Relaxed surfaces of AlSbCaTe (P63mc)

Miller indices refer to the conventional cell with roughly a = 4.4 Å, c = 14.6 Å. A slab's termination, or an adsorbate's site, needn't be the most stable one. Unless it was free, the lattice is the bulk crystal's, which may come from another functional.

A (10-10) slab (6 Al, 6 Ca, 6 Sb and 6 Te atoms), relaxed in r2SCAN+rVV10:
24
Lattice="4.3855 0 0 0 14.8342 0 0 0 26.4137" pbc="T T F"
Te 0 12.019 7.099
Al 0 14.162 8.361
Sb 2.193 0.818 8.816
Ca 2.193 10.53 8.787
Sb 0 8.528 10.041
Ca 0 2.948 10.163
Te 2.193 4.818 11.071
Al 2.193 7.49 11.143
Te 2.193 12.251 11.307
Al 2.193 14.82 11.423
Ca 0 10.571 12.62
Sb 0 0.939 12.666
Sb 2.193 8.356 13.747
Ca 2.193 3.154 13.794
Al 0 7.403 14.991
Te 0 4.834 15.107
Al 0 0.073 15.27
Te 0 12.235 15.343
Ca 2.193 10.366 16.251
Sb 2.193 1.111 16.373
Ca 0 3.113 17.627
Sb 0 8.235 17.598
Al 2.193 6.745 18.052
Te 2.193 4.602 19.315

A (10-10) slab (6 Al, 6 Ca, 6 Sb and 6 Te atoms), relaxed in r2SCAN+rVV10 with the first 8 atoms held:
24
Lattice="4.3855 0 0 0 14.8342 0 0 0 25.1478" pbc="T T F"
Sb 0 0.89 11.308
Ca 0 10.483 11.308
Ca 2.193 3.065 12.574
Sb 2.193 8.308 12.574
Te 0 4.732 13.84
Al 0 7.302 13.84
Te 0 12.149 13.84
Al 0 14.719 13.84
Sb 2.193 0.885 7.393
Ca 2.193 10.269 8.008
Ca 0 2.83 8.657
Sb 0 8.328 8.788
Al 2.193 0.112 9.845
Te 2.193 4.725 9.881
Al 2.193 7.293 10.021
Te 2.193 12.254 10.146
Sb 2.193 0.814 15.166
Ca 2.193 10.01 15.314
Al 2.193 13.054 15.588
Ca 0 2.953 16.398
Sb 0 7.947 16.493
Al 2.193 6.448 16.81
Te 2.193 11.799 17.693
Te 2.193 4.304 18.1

A (21-30) slab (16 Al, 16 Ca, 16 Sb and 16 Te atoms), relaxed in r2SCAN+rVV10:
64
Lattice="11.6028 0 0 0 14.8342 0 0 0 26.5038" pbc="T T F"
Te 0.156 12.12 7.044
Sb 2.597 1.012 8.002
Ca 2.461 10.381 8.181
Al 0.49 14.342 8.223
Te 7.389 12.097 8.449
Sb 4.849 8.394 8.455
Ca 4.916 3.06 8.632
Te 7.517 4.715 8.551
Ca 10.072 10.687 9.254
Sb 10.062 0.811 9.421
Al 6.76 6.983 9.437
Al 7.82 14.244 9.653
Sb 0.743 8.435 9.873
Ca 0.912 2.913 9.96
Te 3.25 4.833 10.35
Al 3.336 14.812 10.339
Al 3.221 7.502 10.363
Te 3.316 12.225 10.382
Ca 5.851 10.532 10.682
Sb 5.904 0.872 10.854
Ca 8.304 3.187 11.189
Sb 8.265 8.307 11.248
Te 10.836 4.75 11.705
Al 10.788 7.348 11.705
Te 10.745 12.203 11.781
Al 10.845 14.797 11.891
Ca 1.644 10.489 12.3
Sb 1.761 0.889 12.371
Ca 4.155 3.117 12.783
Sb 4.117 8.398 12.793
Al 6.576 7.377 13.189
Te 6.586 12.193 13.232
Te 6.675 4.776 13.272
Al 6.684 14.794 13.315
Sb 9.143 0.981 13.71
Ca 9.105 10.534 13.721
Sb 11.499 8.306 14.133
Ca 0.014 3.072 14.203
Al 2.416 7.379 14.613
Te 2.515 4.786 14.723
Te 2.425 12.167 14.799
Al 2.472 14.765 14.799
Sb 4.995 0.89 15.256
Ca 4.956 10.604 15.315
Sb 7.356 8.289 15.65
Ca 7.41 3.115 15.821
Al 10.04 0.085 16.141
Te 9.944 4.808 16.122
Al 9.924 7.395 16.165
Te 10.011 12.25 16.154
Ca 0.746 10.33 16.544
Sb 0.915 1.018 16.631
Al 5.44 6.827 16.851
Sb 3.199 8.228 17.082
Al 6.501 14.4 17.067
Ca 3.188 3.27 17.25
Ca 8.344 10.478 17.872
Sb 8.411 0.977 18.048
Te 5.743 12.132 17.953
Te 5.872 4.68 18.055
Ca 10.8 2.964 18.322
Al 1.167 6.924 18.281
Sb 10.663 8.429 18.501
Te 1.501 4.703 19.46

A (11-20) slab (10 Al, 10 Ca, 10 Sb and 10 Te atoms), relaxed in r2SCAN+rVV10:
40
Lattice="7.5958 0 0 0 14.8342 0 0 0 23.7909" pbc="T T F"
Te 7.586 4.731 7.075
Te 0.01 12.148 7.075
Sb 2.67 1.002 7.485
Sb 4.926 8.419 7.485
Ca 5.064 3.027 7.634
Ca 2.532 10.444 7.634
Al 6.981 6.979 8.086
Al 0.615 14.396 8.086
Ca 1.245 3.138 9.509
Ca 6.351 10.555 9.509
Sb 6.413 0.841 9.663
Te 3.815 4.779 9.685
Al 3.805 7.393 9.662
Sb 1.183 8.258 9.663
Te 3.781 12.196 9.685
Al 3.791 14.81 9.662
Sb 2.615 0.959 11.895
Ca 5.097 3.084 11.895
Te 0.059 4.763 11.895
Al 7.482 7.359 11.895
Sb 4.981 8.377 11.895
Ca 2.499 10.501 11.895
Te 7.537 12.18 11.895
Al 0.114 14.776 11.895
Sb 6.413 0.841 14.127
Te 3.815 4.779 14.106
Al 3.805 7.393 14.129
Sb 1.183 8.258 14.127
Te 3.781 12.196 14.106
Al 3.791 14.81 14.129
Ca 1.245 3.138 14.282
Ca 6.351 10.555 14.282
Al 6.981 6.979 15.705
Al 0.615 14.396 15.705
Ca 5.064 3.027 16.157
Ca 2.532 10.444 16.157
Sb 2.67 1.002 16.306
Sb 4.926 8.419 16.306
Te 7.586 4.731 16.715
Te 0.01 12.148 16.715

A (20-21) slab (12 Al, 12 Ca, 12 Sb and 12 Te atoms), relaxed in r2SCAN+rVV10 with the first 20 atoms held:
48
Lattice="4.3855 0 0 2.1927 29.9104 0 0 0 27.5896" pbc="T T F"
Sb 4.385 22.633 11.417
Al 2.193 14.118 11.603
Te 2.193 18.925 12.219
Ca 4.385 9.755 12.321
Al 2.193 21.475 12.545
Ca 2.193 2.237 12.635
Sb 4.385 14.954 12.987
Te 2.193 26.283 13.161
Sb 2.193 7.437 13.301
Al 2.193 28.832 13.487
Te 4.385 3.729 14.103
Ca 4.385 24.469 14.205
Al 4.385 6.278 14.429
Ca 2.193 16.951 14.519
Sb 4.385 29.668 14.87
Te 4.385 11.086 15.044
Sb 2.193 22.151 15.184
Al 4.385 13.635 15.371
Te 4.385 18.443 15.986
Ca 2.193 9.272 16.088
Te 4.385 11.929 7.022
Ca 2.193 10.254 8.504
Al 4.385 13.945 8.498
Te 4.385 26.464 8.925
Ca 4.385 2.626 9.189
Sb 2.193 15.346 9.155
Sb 4.385 8.034 9.49
Te 2.193 4.291 10.172
Al 4.385 28.493 10.367
Ca 2.193 24.789 10.496
Al 2.193 7.026 10.614
Sb 4.385 0.053 10.9
Ca 4.385 17.313 10.884
Te 2.193 11.58 11.214
Al 4.385 21.013 16.268
Ca 4.385 1.784 16.626
Sb 2.193 14.471 16.666
Sb 4.385 6.977 17.05
Te 4.385 25.635 17.09
Al 4.385 28.319 17.362
Al 2.193 5.468 17.463
Ca 2.193 23.779 17.918
Ca 4.385 16.337 18.198
Te 2.193 3.185 18.373
Sb 2.193 29.221 18.501
Sb 4.385 21.416 18.971
Al 2.193 19.874 19.191
Te 2.193 17.543 20.082
